Relaxed structures from a DFT study of these cases, among others:
- the reaction Al(CH3)* + F* + Al(CH3)3(g) → Al(CH3)2* + AlF(CH3)2(g) at a top Al atom (originally bonded to 5 F) on α-AlF3(01-12) at its fivefold site
- the vacancy left by removing a top Al atom (originally bonded to 5 F) and 3 F on α-AlF3(01-12) at its fivefold site
- the etch reaction AlF3(s) + 2 CH4(g) → AlF(CH3)2(g) + 2 HF(g) of bulk AlF3 (R-3c)
- gaseous AlF(CH3)2
- the reaction Al* + 3 F* + 2 CH4(g) → Al vacancy + AlF(CH3)2(g) + 2 HF(g) at a top Al atom (originally bonded to 5 F) on α-AlF3(01-12) at its fivefold site
- the reaction Al(CH3)* + F* + CH4(g) → Al(CH3)2* + HF(g) at a top Al atom (originally bonded to 5 F) on α-AlF3(01-12) at its fivefold site
- the reaction Al(CH3)2* + F* → Al vacancy + AlF(CH3)2(g) at a top Al atom (originally bonded to 5 F) on α-AlF3(01-12) at its fivefold site
- the reaction Al* + 3 F* → Al vacancy + AlF3(g) at a top Al atom (originally bonded to 5 F) on α-AlF3(01-12) at its fivefold site

They can include metastable forms and reference structures, such as a clean host or a free molecule. Learned potentials proposed many of the starting structures, and made any amorphous part.

A slab (Al48C2F142H6), relaxed in r2SCAN+rVV10 with the first 56 atoms held:
198
Lattice="13.872 0 0 0.5614 13.8607 0 0 0 30" pbc="T T F"
F 6.68 0.451 6
F 13.616 0.451 6.001
F 3.353 3.916 6
F 10.285 3.914 6.001
F 6.958 7.379 6.001
F 13.898 7.383 6
F 3.633 10.847 6
F 10.57 10.849 6
F 1.965 0.369 7.363
F 8.901 0.369 7.363
F 3.991 1.794 7.396
F 10.927 1.794 7.397
F 5.574 3.834 7.363
F 12.509 3.834 7.362
F 0.663 5.26 7.395
F 7.6 5.259 7.396
F 2.246 7.3 7.363
F 9.181 7.299 7.362
F 4.272 8.725 7.396
F 11.207 8.725 7.395
F 5.854 10.765 7.363
F 12.791 10.765 7.363
F 0.944 12.19 7.396
F 7.88 12.19 7.396
Al 0.153 0.141 7.579
Al 7.089 0.141 7.579
Al 3.762 3.606 7.579
Al 10.697 3.606 7.58
Al 0.434 7.072 7.579
Al 7.37 7.071 7.579
Al 4.042 10.536 7.579
Al 10.978 10.537 7.579
Al 3.605 0.18 7.966
Al 10.541 0.18 7.967
Al 0.277 3.646 7.966
Al 7.214 3.645 7.967
Al 3.886 7.111 7.966
Al 10.822 7.111 7.965
Al 0.559 10.576 7.966
Al 7.494 10.576 7.966
F 6.93 1.913 8.076
F 13.866 1.913 8.076
F 2.002 3.298 8.083
F 8.938 3.297 8.086
F 3.603 5.378 8.076
F 10.539 5.378 8.075
F 5.611 6.763 8.085
F 12.546 6.763 8.082
F 7.211 8.843 8.075
F 14.147 8.843 8.077
F 2.283 10.227 8.084
F 9.219 10.228 8.083
F 3.883 12.308 8.076
F 10.819 12.308 8.077
F 5.891 13.693 8.084
F 12.827 13.693 8.084
F 4.124 3.334 9.432
F 0.813 6.803 9.422
F 7.743 6.803 9.417
F 4.423 10.266 9.423
F 11.36 10.281 9.423
F 1.105 13.728 9.421
F 8.037 13.73 9.426
F 11.047 3.357 9.461
F 3.306 0.597 9.622
F 10.215 0.604 9.605
F 6.894 4.061 9.617
F 13.88 4.066 9.619
F 3.564 7.534 9.613
F 10.501 7.562 9.604
F 7.183 11.007 9.615
F 14.118 10.997 9.617
F 5.475 0.589 10.891
F 12.408 0.581 10.879
F 0.702 2.003 10.907
F 7.616 2.008 10.895
F 9.051 4.07 10.881
F 4.265 5.472 10.878
F 11.22 5.504 10.852
F 5.725 7.524 10.862
F 12.676 7.553 10.862
F 0.947 8.94 10.886
F 7.875 8.949 10.863
F 2.415 10.987 10.878
F 9.349 11.003 10.893
F 4.568 12.402 10.885
F 11.506 12.421 10.874
F 2.128 4.044 10.957
Al 0.293 0.27 11.131
Al 7.228 0.273 11.139
Al 0.541 7.197 11.137
Al 7.482 7.205 11.13
Al 4.165 10.662 11.138
Al 11.101 10.679 11.135
Al 3.891 3.731 11.153
Al 10.684 0.294 11.31
Al 10.807 3.772 11.259
Al 4.016 7.2 11.343
Al 10.955 7.204 11.327
Al 0.702 10.664 11.345
Al 7.632 10.669 11.345
Al 3.763 0.269 11.356
Al 0.396 3.737 11.374
Al 7.371 3.752 11.357
F 3.513 2.026 11.633
F 10.425 2.005 11.626
F 5.611 3.413 11.61
F 12.554 3.37 11.567
F 7.087 5.516 11.617
F 14.03 5.506 11.619
F 2.263 6.883 11.607
F 9.194 6.906 11.598
F 3.775 8.967 11.615
F 10.705 8.994 11.604
F 5.88 10.348 11.615
F 12.816 10.364 11.622
F 7.391 12.433 11.62
F 14.336 12.428 11.618
F 2.571 13.798 11.62
F 9.507 13.79 11.623
F 6.955 0.738 12.887
F 13.857 0.716 12.872
F 3.621 4.193 12.894
F 10.582 4.153 12.906
F 14.116 7.647 12.887
F 7.136 7.691 12.858
F 3.861 11.131 12.88
F 10.813 11.225 12.887
F 11.369 6.968 13.024
F 11.094 0.014 13.078
F 0.675 3.492 13.141
F 7.733 3.495 13.089
F 4.397 6.912 13.063
F 1.103 10.362 13.063
F 8.012 10.36 13.064
F 4.741 13.849 13.076
F 11.57 9.09 14.187
F 9.304 7.695 14.287
F 1.378 12.478 14.333
F 8.126 12.492 14.331
F 2.175 0.641 14.393
F 4.307 2.118 14.438
F 2.374 7.507 14.416
F 4.537 9.047 14.369
F 12.973 11.046 14.395
Al 0.46 0.336 14.485
Al 7.337 0.374 14.525
Al 4.001 3.857 14.545
F 5.75 4.072 14.488
F 7.881 5.653 14.455
Al 0.627 7.328 14.542
Al 7.583 7.374 14.496
Al 4.274 10.782 14.522
Al 11.238 10.753 14.494
F 6.016 10.99 14.467
F 9.111 0.426 14.579
F 0.851 5.58 14.554
Al 10.917 0.132 14.848
F 12.555 4.042 14.796
Al 11.07 7.446 14.802
Al 3.922 0.376 14.914
Al 7.56 3.878 14.91
Al 4.152 7.305 14.896
Al 0.88 10.773 14.886
Al 7.793 10.766 14.896
H 11.242 2.324 14.985
F 2.35 3.512 15.044
Al 0.509 3.804 14.995
F 9.607 10.439 15.033
F 13.283 13.685 15.001
F 5.724 0.083 15.128
F 0.223 1.948 15.141
F 7.316 2.025 15.118
F 9.346 3.664 15.125
F 3.856 5.504 15.147
F 10.662 5.771 15.088
F 5.953 7.032 15.078
F 12.859 7.077 15.109
F 0.544 8.991 15.142
F 2.664 10.442 15.123
F 4.159 12.435 15.123
F 7.45 8.994 15.177
F 11.126 12.336 15.324
Al 10.977 4.173 15.721
C 11.095 1.728 15.902
F 10.795 8.081 16.33
H 10.186 1.988 16.431
F 0.568 11.278 16.443
F 3.603 0.763 16.5
H 11.977 1.785 16.531
F 7.26 4.22 16.516
F 3.861 7.758 16.47
F 7.61 11.26 16.476
F 0.435 4.083 16.635
C 11.14 4.463 17.614
H 12.16 4.767 17.862
H 10.475 5.276 17.92
H 10.904 3.599 18.237

A slab (Al48C2F142H6), relaxed in r2SCAN+rVV10 with the first 56 atoms held:
198
Lattice="13.872 0 0 0.5614 13.8607 0 0 0 30" pbc="T T F"
F 6.68 0.451 6
F 13.616 0.451 6.001
F 3.353 3.916 6
F 10.285 3.914 6.001
F 6.958 7.379 6.001
F 13.898 7.383 6
F 3.633 10.847 6
F 10.57 10.849 6
F 1.965 0.369 7.363
F 8.901 0.369 7.363
F 3.991 1.794 7.396
F 10.927 1.794 7.397
F 5.574 3.834 7.363
F 12.509 3.834 7.362
F 0.663 5.26 7.395
F 7.6 5.259 7.396
F 2.246 7.3 7.363
F 9.181 7.299 7.362
F 4.272 8.725 7.396
F 11.207 8.725 7.395
F 5.854 10.765 7.363
F 12.791 10.765 7.363
F 0.944 12.19 7.396
F 7.88 12.19 7.396
Al 0.153 0.141 7.579
Al 7.089 0.141 7.579
Al 3.762 3.606 7.579
Al 10.697 3.606 7.58
Al 0.434 7.072 7.579
Al 7.37 7.071 7.579
Al 4.042 10.536 7.579
Al 10.978 10.537 7.579
Al 3.605 0.18 7.966
Al 10.541 0.18 7.967
Al 0.277 3.646 7.966
Al 7.214 3.645 7.967
Al 3.886 7.111 7.966
Al 10.822 7.111 7.965
Al 0.559 10.576 7.966
Al 7.494 10.576 7.966
F 6.93 1.913 8.076
F 13.866 1.913 8.076
F 2.002 3.298 8.083
F 8.938 3.297 8.086
F 3.603 5.378 8.076
F 10.539 5.378 8.075
F 5.611 6.763 8.085
F 12.546 6.763 8.082
F 7.211 8.843 8.075
F 14.147 8.843 8.077
F 2.283 10.227 8.084
F 9.219 10.228 8.083
F 3.883 12.308 8.076
F 10.819 12.308 8.077
F 5.891 13.693 8.084
F 12.827 13.693 8.084
F 4.137 3.336 9.423
F 0.814 6.802 9.418
F 7.743 6.803 9.417
F 4.423 10.274 9.423
F 11.36 10.253 9.406
F 1.104 13.735 9.429
F 8.03 13.738 9.429
F 11.045 3.355 9.496
F 3.308 0.598 9.624
F 10.21 0.642 9.596
F 6.922 4.065 9.622
F 13.853 4.053 9.622
F 3.564 7.54 9.611
F 10.498 7.538 9.607
F 7.174 11.012 9.61
F 14.117 11.006 9.613
F 7.873 8.952 10.849
F 11.489 12.399 10.778
F 5.476 0.603 10.92
F 12.405 0.576 10.871
F 0.685 2.002 10.921
F 7.616 2.012 10.9
F 2.129 4.053 10.893
F 4.269 5.482 10.874
F 11.214 5.488 10.904
F 5.726 7.533 10.857
F 12.674 7.543 10.852
F 0.947 8.948 10.87
F 2.414 11 10.87
F 9.343 10.998 10.869
F 4.566 12.415 10.891
F 9.073 4.053 10.95
Al 0.289 0.269 11.147
Al 7.226 0.277 11.149
Al 3.885 3.742 11.14
Al 0.544 7.205 11.133
Al 7.48 7.213 11.131
Al 4.162 10.673 11.138
Al 11.096 10.67 11.112
Al 10.686 0.262 11.27
Al 10.821 3.762 11.304
Al 4.018 7.211 11.343
Al 10.954 7.206 11.331
Al 0.702 10.669 11.34
Al 7.629 10.671 11.336
Al 3.757 0.281 11.365
Al 0.414 3.746 11.369
Al 7.363 3.755 11.367
F 3.502 2.039 11.623
F 5.603 3.421 11.602
F 12.563 3.388 11.625
F 7.089 5.522 11.614
F 14.038 5.511 11.614
F 2.265 6.89 11.604
F 9.192 6.908 11.603
F 3.771 8.978 11.612
F 10.701 8.989 11.588
F 5.876 10.355 11.612
F 12.813 10.366 11.607
F 7.389 12.437 11.613
F 14.328 12.432 11.618
F 2.563 13.811 11.636
F 9.511 13.789 11.599
F 10.464 1.98 11.69
F 7.013 0.74 12.909
F 13.816 0.703 12.906
F 3.574 4.202 12.871
F 7.138 7.713 12.855
F 14.118 7.675 12.87
F 3.856 11.148 12.877
F 10.798 11.197 12.855
F 10.601 4.18 13.001
F 11.37 6.978 13.024
F 8.011 10.354 13.049
F 11.639 13.614 12.969
F 4.165 0.017 13.088
F 0.781 3.491 13.103
F 7.738 3.503 13.085
F 4.407 6.934 13.058
F 1.115 10.382 13.054
H 12.066 2.182 14.055
H 10.292 2.35 14.238
F 11.591 9.1 14.162
F 5.724 4.122 14.339
F 9.306 7.733 14.301
F 12.979 11.07 14.346
F 8.111 12.5 14.256
F 2.155 0.663 14.421
F 7.845 5.691 14.447
F 2.397 7.603 14.388
F 4.545 9.082 14.375
F 1.334 12.518 14.35
Al 0.433 0.382 14.539
F 4.314 2.145 14.453
Al 3.995 3.888 14.519
F 12.71 4.271 14.548
F 0.979 5.641 14.482
Al 0.653 7.364 14.523
Al 7.582 7.413 14.499
Al 4.271 10.812 14.522
Al 11.247 10.758 14.47
F 6.013 11.024 14.457
Al 7.33 0.372 14.57
Al 10.936 0.109 14.685
C 11.206 1.982 14.677
Al 11.091 7.471 14.806
F 9.087 0.348 14.855
Al 3.911 0.404 14.93
Al 7.471 3.917 14.908
Al 4.153 7.339 14.895
Al 0.871 10.799 14.88
Al 7.796 10.798 14.873
Al 0.563 3.89 14.952
F 9.616 10.468 15.015
F 5.712 0.08 15.142
F 0.23 2.021 15.143
F 7.275 2.045 15.093
F 2.372 3.529 15.059
F 3.859 5.535 15.127
F 10.633 5.815 15.078
F 5.95 7.083 15.086
F 12.888 7.072 15.081
F 0.53 9.019 15.128
F 2.655 10.478 15.119
F 4.148 12.461 15.127
F 9.209 3.749 15.181
F 7.45 9.035 15.179
F 13.27 13.728 15.161
Al 11.013 4.115 15.252
F 11.171 12.348 15.295
H 11.376 2.202 15.736
F 10.848 8.138 16.322
F 0.53 11.275 16.438
F 7.631 11.336 16.441
F 3.602 0.788 16.516
F 7.009 4.252 16.474
F 3.846 7.777 16.47
F 0.451 4.215 16.576
C 11.313 3.997 17.175
H 12.096 3.303 17.493
H 11.619 4.969 17.574
H 10.392 3.723 17.701

A slab (Al48C2F142H6), relaxed in r2SCAN+rVV10 with the first 56 atoms held:
198
Lattice="13.872 0 0 0.5614 13.8607 0 0 0 30" pbc="T T F"
F 6.68 0.451 6
F 13.616 0.451 6.001
F 3.353 3.916 6
F 10.285 3.914 6.001
F 6.958 7.379 6.001
F 13.898 7.383 6
F 3.633 10.847 6
F 10.57 10.849 6
F 1.965 0.369 7.363
F 8.901 0.369 7.363
F 3.991 1.794 7.396
F 10.927 1.794 7.397
F 5.574 3.834 7.363
F 12.509 3.834 7.362
F 0.663 5.26 7.395
F 7.6 5.259 7.396
F 2.246 7.3 7.363
F 9.181 7.299 7.362
F 4.272 8.725 7.396
F 11.207 8.725 7.395
F 5.854 10.765 7.363
F 12.791 10.765 7.363
F 0.944 12.19 7.396
F 7.88 12.19 7.396
Al 0.153 0.141 7.579
Al 7.089 0.141 7.579
Al 3.762 3.606 7.579
Al 10.697 3.606 7.58
Al 0.434 7.072 7.579
Al 7.37 7.071 7.579
Al 4.042 10.536 7.579
Al 10.978 10.537 7.579
Al 3.605 0.18 7.966
Al 10.541 0.18 7.967
Al 0.277 3.646 7.966
Al 7.214 3.645 7.967
Al 3.886 7.111 7.966
Al 10.822 7.111 7.965
Al 0.559 10.576 7.966
Al 7.494 10.576 7.966
F 6.93 1.913 8.076
F 13.866 1.913 8.076
F 2.002 3.298 8.083
F 8.938 3.297 8.086
F 3.603 5.378 8.076
F 10.539 5.378 8.075
F 5.611 6.763 8.085
F 12.546 6.763 8.082
F 7.211 8.843 8.075
F 14.147 8.843 8.077
F 2.283 10.227 8.084
F 9.219 10.228 8.083
F 3.883 12.308 8.076
F 10.819 12.308 8.077
F 5.891 13.693 8.084
F 12.827 13.693 8.084
F 4.092 3.357 9.449
F 0.816 6.807 9.424
F 7.737 6.817 9.44
F 4.421 10.265 9.422
F 11.362 10.285 9.432
F 1.098 13.732 9.424
F 8.045 13.71 9.409
F 11.065 3.36 9.456
F 3.288 0.595 9.614
F 10.211 0.596 9.604
F 6.883 4.08 9.599
F 13.859 4.079 9.612
F 3.588 7.51 9.625
F 10.515 7.564 9.611
F 7.185 10.988 9.618
F 14.118 11.001 9.619
F 7.629 1.991 10.843
F 9.048 4.07 10.815
F 11.246 5.511 10.841
F 5.469 0.579 10.853
F 12.403 0.588 10.885
F 0.691 2.012 10.907
F 2.113 4.052 10.947
F 5.741 7.52 10.913
F 12.683 7.556 10.881
F 7.877 8.938 10.908
F 0.953 8.952 10.892
F 2.411 10.999 10.878
F 9.354 10.992 10.895
F 4.565 12.4 10.87
F 11.501 12.426 10.915
F 4.269 5.46 10.978
Al 0.288 0.275 11.133
Al 7.222 0.266 11.111
Al 0.551 7.207 11.135
Al 4.163 10.667 11.136
Al 11.102 10.673 11.148
Al 3.874 3.719 11.207
Al 7.494 7.189 11.181
Al 3.76 0.265 11.337
Al 10.674 0.311 11.309
Al 7.374 3.732 11.312
Al 0.389 3.751 11.34
Al 10.794 3.788 11.255
Al 10.964 7.195 11.346
Al 7.633 10.662 11.348
Al 4.027 7.206 11.366
Al 0.702 10.676 11.351
F 5.61 3.332 11.517
F 3.485 2.004 11.624
F 10.415 2.024 11.6
F 12.558 3.39 11.595
F 7.104 5.486 11.615
F 14.037 5.512 11.626
F 2.267 6.894 11.615
F 9.216 6.89 11.612
F 3.766 8.979 11.607
F 10.723 8.983 11.634
F 5.876 10.353 11.622
F 12.82 10.366 11.629
F 7.389 12.43 11.602
F 14.327 12.439 11.626
F 2.564 13.792 11.614
F 9.499 13.796 11.623
F 6.927 0.73 12.846
F 13.851 0.737 12.879
F 10.525 4.198 12.875
F 7.204 7.644 12.936
F 14.124 7.661 12.88
F 3.845 11.151 12.875
F 10.81 11.187 12.906
F 7.831 3.418 13.03
F 3.494 4.088 12.97
F 11.065 0.1 13.089
F 0.708 3.499 13.138
F 11.37 6.946 13.068
F 4.41 6.998 13.085
F 1.094 10.404 13.081
F 8.032 10.389 13.065
F 4.766 13.844 13.052
F 5.741 4.353 13.687
F 2.189 0.642 14.312
F 8.158 12.519 14.298
F 4.406 2.15 14.361
F 7.733 5.596 14.414
F 2.396 7.629 14.405
F 9.343 7.614 14.367
F 4.553 9.12 14.433
F 11.527 9.076 14.394
F 6.01 11.068 14.421
F 12.958 11.067 14.409
F 1.288 12.529 14.434
Al 0.456 0.397 14.5
Al 7.305 0.382 14.485
F 1.075 5.599 14.459
Al 0.668 7.333 14.518
Al 4.265 10.847 14.522
Al 11.229 10.788 14.531
F 9.058 0.525 14.623
Al 4.255 3.923 14.612
Al 7.613 7.354 14.629
Al 7.172 3.871 14.685
Al 10.875 0.304 14.835
Al 3.935 0.43 14.864
Al 0.834 3.811 14.891
Al 11.103 7.303 14.86
Al 4.158 7.377 14.906
Al 0.852 10.776 14.912
Al 7.779 10.812 14.875
F 7.129 2.058 14.979
F 5.715 0.049 15.125
F 12.675 0.053 15.053
F 0.399 2.028 15.148
F 3.897 5.588 15.084
F 12.916 6.959 15.064
F 5.941 7.103 15.136
F 0.503 8.985 15.134
F 7.465 9.053 15.13
F 2.645 10.498 15.122
F 9.604 10.518 15.099
F 4.139 12.489 15.129
F 10.61 5.61 15.242
F 2.535 3.567 15.267
F 11.141 12.462 15.262
F 10.929 1.672 15.746
F 8.546 3.853 15.81
F 5.689 3.877 15.853
F 13.634 4.25 16.062
F 3.584 0.872 16.431
F 3.822 7.768 16.494
F 10.881 7.798 16.456
F 0.519 11.204 16.488
F 7.554 11.31 16.451
Al 9.598 5.116 16.633
H 8.281 7.511 16.6
H 7.207 6.173 17.123
C 8.247 6.506 17.058
H 11.379 3.566 17.544
C 10.646 4.243 17.988
H 8.511 6.815 18.078
H 11.197 4.97 18.59
H 10.026 3.659 18.674

A slab (Al48C2F142H6), relaxed in r2SCAN+rVV10 with the first 56 atoms held:
198
Lattice="13.872 0 0 0.5614 13.8607 0 0 0 30" pbc="T T F"
F 6.68 0.451 6
F 13.616 0.451 6.001
F 3.353 3.916 6
F 10.285 3.914 6.001
F 6.958 7.379 6.001
F 13.898 7.383 6
F 3.633 10.847 6
F 10.57 10.849 6
F 1.965 0.369 7.363
F 8.901 0.369 7.363
F 3.991 1.794 7.396
F 10.927 1.794 7.397
F 5.574 3.834 7.363
F 12.509 3.834 7.362
F 0.663 5.26 7.395
F 7.6 5.259 7.396
F 2.246 7.3 7.363
F 9.181 7.299 7.362
F 4.272 8.725 7.396
F 11.207 8.725 7.395
F 5.854 10.765 7.363
F 12.791 10.765 7.363
F 0.944 12.19 7.396
F 7.88 12.19 7.396
Al 0.153 0.141 7.579
Al 7.089 0.141 7.579
Al 3.762 3.606 7.579
Al 10.697 3.606 7.58
Al 0.434 7.072 7.579
Al 7.37 7.071 7.579
Al 4.042 10.536 7.579
Al 10.978 10.537 7.579
Al 3.605 0.18 7.966
Al 10.541 0.18 7.967
Al 0.277 3.646 7.966
Al 7.214 3.645 7.967
Al 3.886 7.111 7.966
Al 10.822 7.111 7.965
Al 0.559 10.576 7.966
Al 7.494 10.576 7.966
F 6.93 1.913 8.076
F 13.866 1.913 8.076
F 2.002 3.298 8.083
F 8.938 3.297 8.086
F 3.603 5.378 8.076
F 10.539 5.378 8.075
F 5.611 6.763 8.085
F 12.546 6.763 8.082
F 7.211 8.843 8.075
F 14.147 8.843 8.077
F 2.283 10.227 8.084
F 9.219 10.228 8.083
F 3.883 12.308 8.076
F 10.819 12.308 8.077
F 5.891 13.693 8.084
F 12.827 13.693 8.084
F 4.089 3.357 9.448
F 11.068 3.354 9.447
F 0.818 6.805 9.421
F 4.421 10.267 9.422
F 11.361 10.288 9.435
F 1.098 13.73 9.424
F 8.043 13.713 9.413
F 7.73 6.831 9.457
F 3.289 0.594 9.615
F 10.212 0.58 9.608
F 6.883 4.076 9.599
F 13.86 4.081 9.61
F 3.59 7.513 9.625
F 10.508 7.574 9.603
F 7.188 10.989 9.62
F 14.114 11 9.618
F 7.629 1.992 10.843
F 9.048 4.068 10.807
F 11.254 5.511 10.824
F 5.468 0.585 10.86
F 12.401 0.579 10.885
F 0.691 2.009 10.905
F 2.111 4.053 10.947
F 5.741 7.528 10.939
F 12.686 7.558 10.86
F 0.951 8.949 10.894
F 7.882 8.945 10.926
F 2.407 11 10.873
F 9.357 10.998 10.903
F 4.563 12.403 10.873
F 4.265 5.463 10.975
F 11.498 12.418 10.951
Al 0.288 0.273 11.133
Al 7.22 0.272 11.117
Al 0.55 7.204 11.131
Al 4.161 10.669 11.135
Al 3.874 3.721 11.207
Al 10.795 3.783 11.235
Al 7.496 7.196 11.22
Al 11.1 10.666 11.153
Al 3.759 0.267 11.34
Al 10.672 0.309 11.317
Al 0.389 3.748 11.337
Al 7.374 3.735 11.316
Al 10.965 7.195 11.317
Al 0.701 10.674 11.348
Al 4.025 7.209 11.364
Al 7.631 10.669 11.352
F 5.607 3.332 11.515
F 3.481 2.005 11.626
F 10.416 2.02 11.592
F 12.559 3.383 11.581
F 7.101 5.484 11.612
F 14.031 5.511 11.625
F 2.26 6.895 11.612
F 9.231 6.88 11.613
F 3.759 8.984 11.605
F 10.725 8.976 11.63
F 5.873 10.361 11.625
F 12.82 10.358 11.629
F 7.386 12.439 11.604
F 14.327 12.436 11.63
F 2.562 13.791 11.616
F 9.497 13.799 11.634
F 6.926 0.746 12.859
F 13.846 0.737 12.878
F 10.538 4.192 12.85
F 14.107 7.655 12.882
F 10.808 11.12 12.934
F 3.826 11.157 12.873
F 7.827 3.402 13.03
F 3.488 4.09 12.969
F 11.414 6.988 13.041
F 7.243 7.648 12.968
F 11.069 0.105 13.099
F 0.7 3.496 13.137
F 4.379 6.998 13.081
F 1.09 10.394 13.081
F 8.037 10.429 13.068
F 4.766 13.846 13.057
F 5.735 4.342 13.687
F 2.182 0.633 14.304
F 7.742 5.592 14.269
F 9.375 7.667 14.344
F 8.134 12.544 14.345
F 4.393 2.153 14.363
F 2.379 7.627 14.422
F 4.534 9.126 14.431
F 12.939 11.026 14.393
F 5.99 11.085 14.398
F 1.27 12.521 14.429
Al 0.451 0.393 14.496
Al 7.309 0.417 14.5
F 1.052 5.596 14.461
Al 0.654 7.325 14.519
Al 4.25 10.852 14.517
F 9.069 0.523 14.608
Al 4.25 3.927 14.613
Al 11.211 10.779 14.573
Al 7.182 3.912 14.693
Al 7.648 7.319 14.718
F 11.494 9.045 14.672
Al 10.874 0.303 14.847
Al 11.085 7.228 14.805
Al 3.928 0.437 14.866
Al 0.823 3.803 14.89
Al 4.154 7.374 14.897
Al 0.839 10.768 14.905
Al 7.747 10.821 14.872
F 7.197 2.097 15.021
F 10.507 5.528 15.026
F 5.715 0.102 15.143
F 12.674 0.054 15.055
F 3.871 5.587 15.08
F 12.887 6.946 15.082
F 5.918 7.08 15.081
F 0.482 8.972 15.139
F 7.446 9.068 15.091
F 2.629 10.503 15.128
F 9.577 10.547 15.128
F 4.135 12.493 15.134
F 0.396 2.022 15.15
F 2.521 3.566 15.267
F 11.151 12.456 15.279
F 10.917 1.636 15.809
F 5.665 3.882 15.854
F 8.458 4.07 15.916
F 13.606 4.243 16.046
F 3.555 0.872 16.431
Al 9.554 5.497 16.542
F 10.699 7.316 16.5
F 3.84 7.767 16.492
F 0.485 11.197 16.477
F 7.497 11.276 16.462
H 7.651 7.808 16.828
C 7.966 6.757 16.873
H 7.072 6.187 17.14
H 11.245 4.06 17.71
H 8.53 6.871 17.814
C 10.403 4.667 18.054
H 9.73 4 18.599
H 10.799 5.395 18.765
